Relaxed structures: SrTe2

One point defect at a time was put into SrTe2: Sr vacancy; Te vacancy; Li interstitial. The perfect cell has 48 atoms. Its lattice was held, and the atoms relaxed.

SrTe2 (I4/mcm), relaxed in r2SCAN (our DFT code):
{"group": "I4/mcm", "cell": {"a": 7.066, "c": 8.468}, "sites": [["Sr", "4a", 0, 0, 0.25], ["Te", "8h", 0.1397, 0.3603, 0.5]]}

SrTe2 (I4/mcm), relaxed in r2SCAN+D4 (our DFT code):
{"group": "I4/mcm", "cell": {"a": 7.036, "c": 8.407}, "sites": [["Sr", "4a", 0, 0, 0.25], ["Te", "8h", 0.1401, 0.3599, 0.5]]}

SrTe2 (I4/mcm), relaxed in rev-vdW-DF2 (CP2K):
{"group": "I4/mcm", "cell": {"a": 7.068, "c": 8.353}, "sites": [["Sr", "4a", 0, 0, 0.25], ["Te", "8h", 0.1428, 0.3572, 0.5]]}

A neutral Sr vacancy in SrTe2 (I4/mcm), 48-atom cell, relaxed in r2SCAN (our DFT code):
{"group": "I422", "cell": {"a": 14.131, "c": 16.935}, "sites": [["Sr", "2b", 0, 0, 0.5], ["Sr", "4c", 0, 0.5, 0], ["Sr", "4d", 0, 0.5, 0.25], ["Sr", "4e", 0, 0, 0.2437], ["Sr", "8g", 0.2487, 0.2487, 0], ["Sr", "8j", 0.2496, 0.2504, 0.25], ["Te", "16k", 0.0682, 0.3188, 0.8739], ["Te", "16k", 0.0695, 0.1804, 0.6251], ["Te", "16k", 0.0703, 0.3204, 0.3754], ["Te", "16k", 0.0717, 0.1802, 0.1238]]}

A neutral Sr vacancy in SrTe2 (I4/mcm), 48-atom cell, relaxed in PBEsol (our DFT code):
{"group": "I422", "cell": {"a": 13.835, "c": 16.737}, "sites": [["Sr", "2b", 0, 0, 0.5], ["Sr", "4c", 0, 0.5, 0], ["Sr", "4d", 0, 0.5, 0.25], ["Sr", "4e", 0, 0, 0.246], ["Sr", "8g", 0.2493, 0.2493, 0], ["Sr", "8j", 0.2498, 0.2502, 0.25], ["Te", "16k", 0.0694, 0.3194, 0.8743], ["Te", "16k", 0.0704, 0.179, 0.625], ["Te", "16k", 0.0724, 0.3229, 0.3752], ["Te", "16k", 0.0726, 0.1759, 0.1226]]}

A neutral Sr vacancy in SrTe2 (I4/mcm), 48-atom cell, relaxed in r2SCAN+D4 (our DFT code):
{"group": "I422", "cell": {"a": 14.072, "c": 16.814}, "sites": [["Sr", "2b", 0, 0, 0.5], ["Sr", "4c", 0, 0.5, 0], ["Sr", "4d", 0, 0.5, 0.25], ["Sr", "4e", 0, 0, 0.2439], ["Sr", "8g", 0.249, 0.249, 0], ["Sr", "8j", 0.2496, 0.2504, 0.25], ["Te", "16k", 0.0683, 0.3188, 0.8741], ["Te", "16k", 0.0694, 0.1801, 0.6252], ["Te", "16k", 0.0705, 0.3207, 0.3753], ["Te", "16k", 0.0714, 0.1793, 0.1231]]}

A neutral Sr vacancy in SrTe2 (I4/mcm), 48-atom cell, relaxed in rev-vdW-DF2 (CP2K):
{"group": "I422", "cell": {"a": 14.136, "c": 16.706}, "sites": [["Sr", "2b", 0, 0, 0.5], ["Sr", "4c", 0, 0.5, 0], ["Sr", "4d", 0, 0.5, 0.25], ["Sr", "4e", 0, 0, 0.243], ["Sr", "8g", 0.2494, 0.2494, 0], ["Sr", "8j", 0.249, 0.251, 0.25], ["Te", "16k", 0.0695, 0.3202, 0.874], ["Te", "16k", 0.0711, 0.1786, 0.6254], ["Te", "16k", 0.0714, 0.3218, 0.3753], ["Te", "16k", 0.0735, 0.1786, 0.1231]]}

A neutral Te vacancy in SrTe2 (I4/mcm), 48-atom cell, relaxed in r2SCAN (our DFT code):
{"group": "Fmm2", "cell": {"a": 16.935, "b": 19.985, "c": 19.985}, "sites": [["Sr", "16e", 0.1232, 0.1256, 0.3759], ["Sr", "16e", 0.1232, 0.127, 0.6257], ["Sr", "16e", 0.1237, 0.1188, 0.1233], ["Sr", "16e", 0.129, 0.1278, 0.8755], ["Te", "4a", 0, 0, 0.0417], ["Te", "4a", 0, 0, 0.4333], ["Te", "4a", 0, 0, 0.5731], ["Te", "8b", 0.25, 0.25, 0.0707], ["Te", "8b", 0.25, 0.25, 0.4308], ["Te", "8c", 0, 0.0696, 0.2503], ["Te", "8c", 0, 0.0699, 0.7597], ["Te", "8c", 0, 0.1671, 0.0001], ["Te", "8c", 0, 0.188, 0.4981], ["Te", "8c", 0, 0.2491, 0.1785], ["Te", "8c", 0, 0.2494, 0.3187], ["Te", "8d", 0.246, 0, 0.682], ["Te", "8d", 0.2491, 0, 0.822], ["Te", "16e", 0.2463, 0.0699, 0.5006], ["Te", "16e", 0.2491, 0.1801, 0.2494]]}

A neutral Te vacancy in SrTe2 (I4/mcm), 48-atom cell, relaxed in PBEsol (our DFT code):
{"group": "Fmm2", "cell": {"a": 16.737, "b": 19.565, "c": 19.565}, "sites": [["Sr", "16e", 0.1226, 0.1269, 0.6256], ["Sr", "16e", 0.1232, 0.1258, 0.376], ["Sr", "16e", 0.1245, 0.1193, 0.1239], ["Sr", "16e", 0.1285, 0.1267, 0.8759], ["Te", "4a", 0, 0, 0.0383], ["Te", "4a", 0, 0, 0.4309], ["Te", "4a", 0, 0, 0.5737], ["Te", "8b", 0.25, 0.25, 0.0723], ["Te", "8b", 0.25, 0.25, 0.429], ["Te", "8c", 0, 0.0712, 0.2498], ["Te", "8c", 0, 0.0716, 0.7581], ["Te", "8c", 0, 0.1642, 0.0005], ["Te", "8c", 0, 0.1874, 0.4985], ["Te", "8c", 0, 0.2488, 0.177], ["Te", "8c", 0, 0.2496, 0.3208], ["Te", "8d", 0.2458, 0, 0.6807], ["Te", "8d", 0.2496, 0, 0.824], ["Te", "16e", 0.2461, 0.0716, 0.5011], ["Te", "16e", 0.2493, 0.1784, 0.2493]]}

A neutral Te vacancy in SrTe2 (I4/mcm), 48-atom cell, relaxed in r2SCAN+D4 (our DFT code):
{"group": "Fmm2", "cell": {"a": 16.814, "b": 19.901, "c": 19.901}, "sites": [["Sr", "16e", 0.1231, 0.127, 0.6258], ["Sr", "16e", 0.1231, 0.1257, 0.3759], ["Sr", "16e", 0.124, 0.1189, 0.1232], ["Sr", "16e", 0.1288, 0.1272, 0.876], ["Te", "4a", 0, 0, 0.0391], ["Te", "4a", 0, 0, 0.4329], ["Te", "4a", 0, 0, 0.573], ["Te", "8b", 0.25, 0.25, 0.0709], ["Te", "8b", 0.25, 0.25, 0.4308], ["Te", "8c", 0, 0.0697, 0.2497], ["Te", "8c", 0, 0.0701, 0.7594], ["Te", "8c", 0, 0.1673, 0.0002], ["Te", "8c", 0, 0.1875, 0.4985], ["Te", "8c", 0, 0.2488, 0.1785], ["Te", "8c", 0, 0.2497, 0.3191], ["Te", "8d", 0.246, 0, 0.6818], ["Te", "8d", 0.2494, 0, 0.8221], ["Te", "16e", 0.2459, 0.0701, 0.5007], ["Te", "16e", 0.2491, 0.1799, 0.2496]]}

A neutral Te vacancy in SrTe2 (I4/mcm), 48-atom cell, relaxed in rev-vdW-DF2 (CP2K):
{"group": "Fmm2", "cell": {"a": 16.706, "b": 19.992, "c": 19.992}, "sites": [["Sr", "16e", 0.123, 0.1269, 0.6257], ["Sr", "16e", 0.1231, 0.1256, 0.376], ["Sr", "16e", 0.1239, 0.1188, 0.1234], ["Sr", "16e", 0.1288, 0.1275, 0.8754], ["Te", "4a", 0, 0, 0.0438], ["Te", "4a", 0, 0, 0.4313], ["Te", "4a", 0, 0, 0.5742], ["Te", "8b", 0.25, 0.25, 0.0722], ["Te", "8b", 0.25, 0.25, 0.4294], ["Te", "8c", 0, 0.0708, 0.2499], ["Te", "8c", 0, 0.0712, 0.7597], ["Te", "8c", 0, 0.1662, 0.9994], ["Te", "8c", 0, 0.1857, 0.4983], ["Te", "8c", 0, 0.249, 0.1768], ["Te", "8c", 0, 0.2494, 0.3201], ["Te", "8d", 0.2459, 0, 0.6806], ["Te", "8d", 0.2492, 0, 0.8235], ["Te", "16e", 0.2462, 0.0714, 0.5007], ["Te", "16e", 0.2491, 0.1786, 0.2494]]}

A neutral Li interstitial in SrTe2 (I4/mcm), 48-atom cell, relaxed in r2SCAN (our DFT code):
{"group": "I-42m", "cell": {"a": 14.131, "c": 16.935}, "sites": [["Li", "2a", 0, 0, 0], ["Sr", "8f", 0, 0.2565, 0], ["Sr", "8g", 0, 0.247, 0.5], ["Sr", "16j", 0.0004, 0.2507, 0.7503], ["Te", "8i", 0.071, 0.071, 0.6265], ["Te", "8i", 0.0755, 0.0755, 0.1275], ["Te", "8i", 0.1793, 0.1793, 0.8763], ["Te", "8i", 0.1806, 0.1806, 0.3744], ["Te", "16j", 0.0687, 0.429, 0.3747], ["Te", "16j", 0.1788, 0.3184, 0.6249]]}

A neutral Li interstitial in SrTe2 (I4/mcm), 48-atom cell, relaxed in PBEsol (our DFT code):
{"group": "Fmm2", "cell": {"a": 19.565, "b": 19.565, "c": 16.737}, "sites": [["Li", "4a", 0, 0, 0.8771], ["Sr", "16e", 0.1232, 0.1232, 0.3771], ["Sr", "16e", 0.1252, 0.1256, 0.1264], ["Sr", "16e", 0.1256, 0.1252, 0.6279], ["Sr", "16e", 0.1279, 0.1279, 0.8771], ["Te", "8c", 0, 0.0731, 0.2501], ["Te", "8c", 0, 0.078, 0.7497], ["Te", "8c", 0, 0.1773, 0.0007], ["Te", "8c", 0, 0.1792, 0.5031], ["Te", "8d", 0.073, 0, 0.5042], ["Te", "8d", 0.078, 0, 0.0046], ["Te", "8d", 0.1772, 0, 0.7536], ["Te", "8d", 0.1792, 0, 0.2511], ["Te", "16e", 0.0713, 0.2482, 0.2523], ["Te", "16e", 0.1786, 0.2483, 0.5022], ["Te", "16e", 0.2482, 0.0713, 0.502], ["Te", "16e", 0.2483, 0.1786, 0.2521]]}

A neutral Li interstitial in SrTe2 (I4/mcm), 48-atom cell, relaxed in rev-vdW-DF2 (CP2K):
{"group": "I-42m", "cell": {"a": 14.136, "c": 16.706}, "sites": [["Li", "2a", 0, 0, 0], ["Sr", "8f", 0, 0.2554, 0], ["Sr", "8g", 0, 0.2471, 0.5], ["Sr", "16j", 0.0007, 0.2513, 0.7502], ["Te", "8i", 0.0724, 0.0724, 0.6266], ["Te", "8i", 0.0769, 0.0769, 0.1282], ["Te", "8i", 0.1779, 0.1779, 0.876], ["Te", "8i", 0.179, 0.179, 0.3742], ["Te", "16j", 0.0702, 0.4277, 0.375], ["Te", "16j", 0.1774, 0.3201, 0.6247]]}
